Relaxed structures: amorphous Ta50Pb30Ti20 oxide

A learned potential made each cell by melting and quenching, and DFT then relaxed it at 0 K.

A cell of the glass, with its volume free (O64Pb10Ta16Ti7), relaxed in r2SCAN+rVV10:
97
Lattice="11.2423 0 0 0 11.2423 0 0 0 11.2423" pbc="T T T"
O 2.747 2.034 0.349
O 10.986 3.45 0.31
Pb 2.33 10.892 0.253
Ta 10.004 0.328 0.543
Pb 6.525 1.75 0.527
O 8.956 5.422 0.579
O 6.485 6.961 0.744
O 3.727 7.154 0.768
O 11.121 9.962 0.802
O 4.611 9.611 1.157
Ta 4.98 5.785 1.389
Ta 1.872 6.053 1.426
O 8.155 0.395 1.543
O 9.157 7.915 1.617
O 8.422 2.95 1.664
Ta 9.891 4.241 1.665
Ti 7.962 6.601 1.775
O 3.321 4.98 2.092
O 0.351 5.247 2.171
O 10.333 0.82 2.395
Ta 3.746 8.571 2.425
O 2.401 10.157 2.543
O 6.346 5.033 2.552
O 1.987 7.597 2.566
O 4.853 7.088 3.038
O 6.457 1.519 3.062
Ta 8.576 1.564 3.105
O 9.072 5.368 3.148
Pb 0.165 9.937 3.09
O 7.37 7.307 3.505
O 10.006 3.075 3.575
O 1.269 0.617 3.993
O 4.272 9.585 4.047
O 4.025 1.253 4.128
Ti 6.304 6.008 4.192
Pb 9.665 7.468 4.181
Pb 1.061 2.929 4.283
Ta 2.849 10.945 4.461
Ta 5.583 2.181 4.636
O 7.666 2.836 4.63
O 8.935 0.603 4.792
O 5.026 4.04 4.762
Ti 8.995 4.263 4.922
O 1.795 9.34 5.074
O 7.706 5.418 5.363
O 5.156 6.519 5.542
O 10.638 5.056 5.669
O 2.552 6.33 5.7
O 8.28 8.302 5.845
Pb 5.635 8.865 5.888
O 6.404 1.033 5.951
Ti 4.043 5.088 6.041
O 11.223 7.691 6.209
O 2.739 0.273 6.329
Ti 8.315 1.559 6.282
O 0.765 1.926 6.337
Ti 1.954 7.901 6.272
O 2.564 3.823 6.428
Pb 11.188 10.893 6.419
O 9.192 3.125 6.517
O 4.424 2.202 6.719
O 3.482 8.666 7.004
Ta 11.097 6.051 7.215
Ta 2.357 2.167 7.364
O 4.995 4.811 7.578
Ta 8.198 7.833 7.595
O 5.119 10.573 7.599
O 9.483 0.674 7.662
Ta 5.449 1.174 7.946
O 7.378 1.576 8.048
O 9.43 6.384 8.025
O 6.48 7.523 7.973
O 1.372 7.128 8.068
O 1.262 10.147 8.138
Ta 3.121 10.215 8.14
O 8.478 9.505 8.37
O 3.445 0.892 8.676
O 0.467 4.94 8.682
O 0.943 2.126 8.838
Pb 9.966 3.028 8.785
O 2.862 3.424 9.094
Ta 8.267 0.043 9.179
O 5.414 2.617 9.325
Ta 4.501 4.306 9.325
O 3.54 6.061 9.402
Ti 1.783 6.101 9.61
O 6.462 0.019 9.755
O 3.48 9.462 9.785
O 8.938 1.433 10.397
Pb 5.56 8.803 10.47
Ta 1.441 2.828 10.643
O 9.06 10.253 10.641
Pb 10.195 8.179 10.892
O 0.328 1.124 11.07
O 1.908 4.718 11.071
O 5.199 4.657 11.086
O 1.178 7.088 11.078

A cell of the glass, with its volume free (O67Pb10Ta18Ti6), relaxed in r2SCAN+rVV10:
101
Lattice="11.2566 0 0 0 11.2566 0 0 0 11.2566" pbc="T T T"
O 2.641 0.37 0.122
Pb 9.323 3.627 0.597
Pb 10.827 8.279 0.577
O 4.703 2.588 0.65
O 6.366 5.743 0.7
Pb 3.828 7.356 0.688
Ta 0.872 0.298 0.985
O 8.246 7.861 1.215
O 10.212 10.859 1.393
Pb 4.813 0.42 1.537
Ta 5.176 4.33 1.484
O 1.685 8.087 1.47
O 6.963 3.52 1.696
O 1.158 2.124 1.763
O 7.266 0.769 2.134
O 9.431 5.369 2.064
O 3.456 4.275 2.677
O 1.352 10.749 2.687
Ta 9.024 0.091 2.772
O 9.29 2.142 2.76
O 0.616 4.589 3.099
Ta 7.406 2.51 3.246
Ta 1.845 3.065 3.2
O 5.484 5.465 3.156
Pb 6.993 7.849 3.188
O 3.25 1.751 3.347
Ta 1.974 8.372 3.311
O 11.154 7.447 3.402
O 3.653 9.1 3.401
Ta 10.431 5.723 3.537
O 8.344 9.705 3.456
O 5.621 2.356 3.84
O 2.609 6.674 3.905
O 10.399 11.249 4.12
Ta 4.038 5.467 4.387
O 0.92 2.016 4.529
O 7.786 3.941 4.531
O 8.617 6.601 4.473
O 7.942 1.043 4.611
Ta 1.082 0.03 4.738
Ti 4.309 1.339 4.809
O 1.214 9.278 4.868
O 5.462 11.141 4.967
O 2.469 4.264 5.129
Pb 9.932 8.965 5.114
O 2.883 0.149 5.309
O 10.202 4.872 5.33
O 4.794 7.05 5.297
Ta 8.361 5.179 5.804
Pb 4.066 9.414 5.799
Ta 7.187 0.025 6.004
O 4.846 4.73 6.032
Pb 10.146 1.986 6.114
O 6.906 9.291 6.082
O 4.232 2.276 6.338
O 0.293 0.042 6.433
O 7.08 6.502 6.694
O 8.896 10.983 6.716
Ta 2.147 4.402 7.027
O 7.249 3.895 7.123
Ti 4.981 6.467 7.104
O 6.577 1.289 7.221
O 3.018 6.396 7.254
Ti 5.321 3.248 7.402
O 0.988 3.022 7.457
O 9.29 8.233 7.464
Ta 7.476 8.276 7.637
O 9.204 5.235 7.739
O 0.775 5.623 7.793
O 5.246 8.043 8.024
O 3.468 3.906 8.225
Pb 10.455 10.52 8.347
O 10.128 1.645 8.466
O 5.575 5.176 8.464
O 1.805 9.053 8.48
Ta 1.787 7.18 8.655
O 4.084 10.631 8.677
Ta 7.48 5.052 8.784
O 7.144 9.77 8.822
O 1.466 0.624 8.862
O 5.247 2.487 9.115
Ti 10.425 5.604 9.161
O 7.381 7.013 9.204
Ta 0.463 2.256 9.347
Pb 7.297 1.342 9.484
O 0.082 7.151 9.653
Ta 2.458 10.505 9.726
O 11.023 4.062 9.838
Ta 5.405 9.628 9.761
O 7.572 3.651 9.954
O 2.785 6.738 10.043
O 2.19 2.863 10.198
Ti 3.89 3.281 10.219
O 8.996 5.761 10.356
O 3.669 9.249 10.716
O 5.824 11.127 10.756
O 0.807 10.06 10.89
O 11.134 1.44 10.954
O 5.983 8.237 10.978
O 4.159 4.832 11.179
Ti 7.4 6.998 11.211

A cell of the glass, with its volume free (O64Pb10Ta16Ti7), relaxed in r2SCAN+rVV10:
97
Lattice="11.2585 0 0 0 11.2585 0 0 0 11.2585" pbc="T T T"
Ta 11.142 6.939 0.011
O 10.856 2.361 0.447
O 2.932 5.001 0.408
O 4.841 2.954 0.543
Ta 3.105 7.05 0.532
O 2.732 8.947 0.642
Ti 9.451 3.718 0.685
O 6.925 7.473 0.748
Pb 3.171 0.033 0.804
O 2.105 2.251 0.798
O 10.995 4.957 0.761
Pb 6.515 0.537 0.865
O 8.167 2.377 1.303
O 8.451 5.115 1.435
Ta 3.368 3.515 1.625
O 1.339 6.781 1.579
O 10.261 6.971 1.976
Ta 8.289 7.062 2.046
O 4.222 7.135 2.084
Ta 0.624 2.026 2.202
O 1.75 0.373 2.528
O 10.427 0.727 2.474
O 1.416 3.937 2.462
Pb 6.501 4.338 2.465
O 10.189 3.297 2.733
Ta 0.282 5.507 2.743
O 8.528 8.837 2.741
O 7.901 0.149 2.916
O 3.664 2.115 2.989
O 3.963 4.733 3.002
Ta 8.808 1.852 3.149
O 7.369 6.408 3.494
Pb 0.331 9.905 3.601
Ta 3.613 6.484 3.779
O 7.311 2.759 3.938
O 1.041 2.109 4.15
O 1.773 6.062 4.059
O 6.004 9.235 4.152
Ta 7.783 9.894 4.218
Ti 2.723 1.219 4.317
O 10.588 5.638 4.335
O 3.182 8.414 4.28
O 4.321 0.052 4.657
O 9.531 1.743 4.948
O 9.611 10.384 5.017
O 4.707 6.248 5.194
Ta 4.355 9.507 5.224
O 1.681 10.955 5.169
O 7.376 0.053 5.48
O 8.281 8.496 5.634
Pb 5.987 1.784 5.718
Pb 11.088 3.374 5.714
O 0.093 8.516 5.714
O 3.211 2.281 5.787
Pb 6.805 6.726 6.075
Pb 0.683 6.468 6.158
Ti 9.217 0.651 6.423
O 5.429 8.6 6.608
Ta 9.807 9.125 6.684
O 3.371 9.882 6.88
Ti 1.512 10.64 7.007
O 10.843 10.86 6.977
O 7.744 1.533 7.404
O 10.13 2.075 7.399
Ti 2.751 2.483 7.53
O 1.482 3.65 7.578
O 9.38 4.604 7.627
O 9.775 7.483 7.75
O 8.618 10.341 7.794
O 1.967 0.864 7.908
O 5.776 11.027 8.233
O 1.069 9.266 8.29
Ti 4.876 9.502 8.263
Ta 8.725 2.891 8.482
O 6.874 3.596 8.512
O 4.01 3.097 8.843
Ta 9.349 6.019 8.933
O 7.451 6.312 8.862
Ti 7.486 0.098 9.011
O 6.063 8.478 9.258
O 3.494 9.62 9.498
O 11.174 5.841 9.579
O 8.921 1.407 9.668
Ta 5.57 3.288 9.873
O 6.316 1.577 10.087
O 9.144 4.075 10.109
Ta 1.695 9.287 10.073
Pb 1.127 3.784 10.241
Ta 6.315 6.916 10.311
O 1.71 7.243 10.338
O 4.42 6.97 10.453
O 7.656 10.558 10.588
O 6.054 4.99 10.654
O 9.253 6.923 10.736
O 1.324 11.026 10.737
O 11.151 8.821 11.041
Pb 10.145 11.253 11.218

A cell of the glass, with its volume free (O64Pb10Ta16Ti7), relaxed in r2SCAN+rVV10:
97
Lattice="11.15 0 0 0 11.15 0 0 0 11.15" pbc="T T T"
Pb 2.739 0.538 0.138
Pb 6.029 9.049 0.102
O 0.749 9.577 0.132
O 4.443 2.471 0.216
O 9.233 3.674 0.162
Ta 7.53 4.285 0.234
Pb 10.377 7.879 0.681
O 2.764 5.173 0.776
Ti 6.059 1.522 0.995
Pb 10.655 2.354 1.247
O 0.423 4.635 1.215
O 9.054 9.653 1.179
O 7.29 5.929 1.381
O 6.788 3.172 1.747
O 7.535 0.723 1.882
O 1.455 7.58 1.968
Pb 4.348 4.074 2.107
O 4.833 0.825 2.17
Ti 1.555 5.702 2.16
O 2.44 10.684 2.294
O 4.256 8.587 2.425
O 2.634 2.483 2.691
O 7.067 8.721 2.661
Ta 8.406 10.436 2.682
Ta 2.423 8.878 2.969
O 9.945 0.435 3.068
O 9.721 3.567 3.136
Ta 7.358 6.579 3.125
O 9.138 7.012 3.259
O 2.902 5.326 3.395
Ta 3.244 0.953 3.506
Ti 5.564 9.061 3.738
O 0.505 5.606 3.889
Pb 7.67 2.841 3.959
O 0.721 9.555 3.986
O 7.192 5.02 4.052
O 5.758 7.243 4.236
O 6.819 10.67 4.194
O 3.971 10.126 4.374
O 2.574 7.7 4.528
O 9.206 9.7 4.46
Ta 10.841 3.908 4.618
Ta 10.954 0.118 4.696
O 1.748 0.556 4.666
O 11.002 2.042 4.92
O 4.414 1.475 4.959
Pb 10.358 7.616 4.98
Ta 2.362 5.79 5.218
O 1.538 4.087 5.658
O 9.628 4.474 5.819
O 5.915 9.16 5.767
Ti 4.943 11.07 5.816
O 8.977 0.566 5.867
O 4.059 5.711 5.923
Ta 7.829 10.062 5.893
Ti 5.185 7.252 6.177
O 8.367 8.228 6.314
Pb 2.03 9.363 6.256
O 11.071 10.681 6.578
O 1.349 6.672 6.683
O 6.52 0.306 6.78
O 3.855 10.671 7.14
O 4.006 8.097 7.234
O 6.422 6.703 7.288
O 10.694 2.275 7.635
Pb 1.763 2.74 7.579
Ta 9.81 0.641 7.763
O 9.871 6.532 7.814
O 8.488 10.085 7.872
Pb 9.319 4.179 8.133
Ti 8.815 8.186 8.166
O 5.605 4.598 8.308
O 8.195 1.436 8.533
Ta 0.541 6.782 8.454
O 5.028 1.819 8.625
O 0.751 4.773 8.564
Ta 6.468 0.646 8.807
O 1.889 8.244 8.797
O 5.67 10.006 8.792
Ta 3.838 9.328 8.864
O 10.535 8.458 9.034
O 2.329 10.652 9.049
Ta 6.175 6.255 9.175
O 10.691 0.013 9.291
O 7.553 7.828 9.347
O 3.084 4.069 9.513
O 4.847 7.547 9.622
Ti 0.739 9.771 9.57
Ta 4.884 3.494 9.705
O 7.824 5.418 9.821
O 6.747 2.818 10.353
O 0.671 6.378 10.353
O 0.921 2.792 10.482
Ta 1.454 4.544 10.551
O 6.346 0.295 10.717
O 3.923 9.719 10.749
O 5.495 5.052 10.774

A cell of the glass, with its volume free (O67Pb10Ta18Ti6), relaxed in r2SCAN+rVV10:
101
Lattice="11.3651 0 0 0 11.3651 0 0 0 11.3651" pbc="T T T"
O 0.196 4.402 0.167
O 10.182 1.859 0.391
Pb 3.275 9.35 0.424
O 4.51 0.878 0.531
O 1.464 1.062 0.478
O 4.81 7.423 0.498
O 0.458 9.763 0.501
Pb 7.461 4.188 0.715
Pb 6.724 8.657 0.69
O 9.785 8.125 0.789
Ta 11.183 0.297 0.963
Ti 3.062 1.934 1.035
O 6.857 0.378 1.134
O 2.833 5.918 1.077
Ta 1.285 5.069 1.526
O 5.465 4.847 1.688
O 5.233 9.86 1.791
O 2.01 3.287 2.083
O 0.183 6.637 2.065
Ti 4.473 6.745 2.211
Ta 11.025 8.818 2.219
O 10.253 10.561 2.34
O 3.045 11.32 2.375
Ta 5.171 0.218 2.483
O 4.463 2.269 2.603
Pb 8.5 1.251 2.733
O 0.067 1.385 2.68
O 6.298 7.251 2.797
O 3.625 8.116 2.99
O 1.312 9.05 2.976
O 9.369 4.506 3.077
O 7.032 3.251 3.156
Ta 5.141 3.924 3.421
O 0.62 4.698 3.387
O 3.836 5.36 3.556
Ta 10.374 6.044 3.647
O 10.019 7.978 3.595
Ti 2.947 9.991 3.61
O 6.61 0.6 3.671
Ta 0.843 2.714 3.687
O 4.584 10.641 4.235
Ti 7.995 4.305 4.41
O 2.204 1.893 4.639
O 6.338 5.159 4.58
Ta 6.864 7.303 4.613
O 8.571 6.212 4.654
O 7.496 9.018 4.694
O 9.122 0.58 4.899
O 1.866 10.599 4.937
O 11.016 2.926 5.116
Pb 2.474 6.832 5.053
O 4.691 3.233 5.267
O 11.141 6.148 5.307
O 5.11 7.614 5.328
Pb 6.576 10.874 5.63
O 8.503 3.239 5.767
Ti 9.774 1.706 5.989
Ta 1.891 0.701 6.175
O 2.255 4.831 6.233
Pb 10.131 8.116 6.434
O 0.107 0.754 6.645
Ta 3.808 3.951 6.757
O 7.108 7.214 6.85
O 4.796 5.542 7.108
O 2.658 2.269 7.199
O 3.207 7.695 7.199
O 3.1 11.01 7.163
Pb 11.358 4.894 7.264
Ta 5.133 7.518 7.298
O 0.658 7.249 7.419
O 8.905 1.184 7.591
O 5.243 9.462 7.596
O 9.394 6.333 7.728
Pb 7.244 3.099 8.463
O 4.266 3.499 8.613
O 10.09 9.771 8.594
Ta 7.823 6.741 8.7
Ta 1.956 7.647 8.732
Ta 4.207 10.677 8.715
O 5.389 0.831 8.813
Ta 9.552 0.141 9.042
O 5.883 7.244 9.059
Ti 2.848 2.381 9.208
O 1.196 3.244 9.264
O 9.592 3.512 9.368
O 2.941 9.205 9.359
O 2.884 0.64 9.531
O 11.072 1.129 9.459
O 2.584 6.118 9.461
O 7.467 5.173 9.619
O 7.812 0.236 9.821
O 8.643 7.997 9.851
O 0.445 7.936 9.989
Ta 10.997 2.917 10.314
O 5.234 10.244 10.421
Pb 4.487 5.343 10.461
Ta 10.308 8.884 10.521
Ta 6.173 0.692 10.719
O 6.536 2.595 10.688
O 3.232 3.048 11.041
O 9.863 10.763 10.965

A cell of the glass, with its volume free (O64Pb10Ta16Ti7), relaxed in r2SCAN+rVV10:
97
Lattice="11.534 0 0 0 11.534 0 0 0 11.534" pbc="T T T"
O 10.322 5.284 0.64
Ta 1.975 3.693 0.671
O 4.558 0.137 0.839
O 2.889 2.109 0.787
Ti 6.758 7.365 0.783
O 8.574 7.174 0.857
O 6.398 5.424 0.974
O 1.448 11.385 0.979
O 8.806 10.949 1.297
Ta 10.182 3.661 1.492
O 0.43 2.821 1.615
O 5.872 2.21 1.696
O 2.033 4.94 2.118
O 8.44 3.557 2.322
O 6.09 7.74 2.429
Ti 4.914 0.41 2.697
Pb 4.363 6.087 2.734
Pb 1.132 0.825 2.968
Ta 9.113 10.555 3.024
O 8.224 8.801 3.112
Ta 6.819 3.091 3.223
O 10.931 4.667 3.221
Pb 8.885 6.499 3.346
O 10.827 9.747 3.335
O 5.249 10.216 3.275
O 3.399 0.773 3.393
O 5.741 4.469 3.712
O 9.388 0.722 3.869
O 6.219 1.298 3.862
Ta 1.16 4.804 3.89
Ta 6.454 8.942 4.058
O 1.709 3.107 4.311
O 2.421 6.235 4.34
O 7.535 10.72 4.281
O 1.772 8.737 4.482
O 4.743 7.762 4.645
O 10.675 7.218 4.762
O 7.789 2.834 4.892
Ta 0.034 9.009 4.958
O 7.509 7.376 5.072
Ta 7.817 0.936 5.211
Ta 3.138 7.658 5.589
O 0.586 5.031 5.793
O 0.071 10.765 5.82
Pb 4.242 11.234 5.937
O 6.311 9.354 5.976
O 9.252 9.485 6.047
Pb 0.716 2.563 6.341
O 6.465 0.7 6.476
Ta 10.888 6.267 6.572
O 9.136 0.757 6.702
O 2.505 1.26 6.669
O 3.088 9.165 6.749
O 9.581 4.936 6.788
O 0.166 8.219 6.756
Ta 7.769 8.308 6.762
Pb 5.321 4.787 6.881
O 3.275 6.37 6.913
Ti 10.162 10.785 6.926
O 9.337 7.281 7.533
O 6.825 6.755 7.62
O 4.804 2.639 7.906
O 7.326 4.106 7.912
O 2.113 3.403 8.172
Ti 8.405 5.466 8.214
O 3.81 11.291 8.204
O 0.219 6.311 8.269
Ta 3.159 1.791 8.382
Pb 6.95 1.89 8.39
O 7.282 9.052 8.495
O 10.568 10.03 8.515
Ti 11.403 8.315 8.726
Ti 3.21 9.621 8.72
O 4.565 8.426 8.848
Pb 2.343 5.671 8.966
O 5.175 5.621 9.131
O 1.534 8.697 9.073
Ta 6.178 7.661 9.393
Pb 10.851 3.019 9.606
O 9.611 4.955 9.573
O 1.83 1.098 9.778
O 7.686 6.367 10.01
O 4.263 1.424 10.159
O 10.429 7.721 10.249
O 3.149 10.17 10.504
Pb 8.546 10.263 10.641
O 6.184 3.261 10.667
O 0.967 4.083 10.71
O 7.003 0.49 10.781
Ta 5.389 4.993 10.93
Ti 9.438 6.381 10.9
O 6.855 8.754 10.989
O 5.248 7.025 11.105
Ta 2.726 0.283 11.279
Ta 5.676 1.525 11.414
O 9.811 2.65 11.532
O 3.666 4.578 11.481
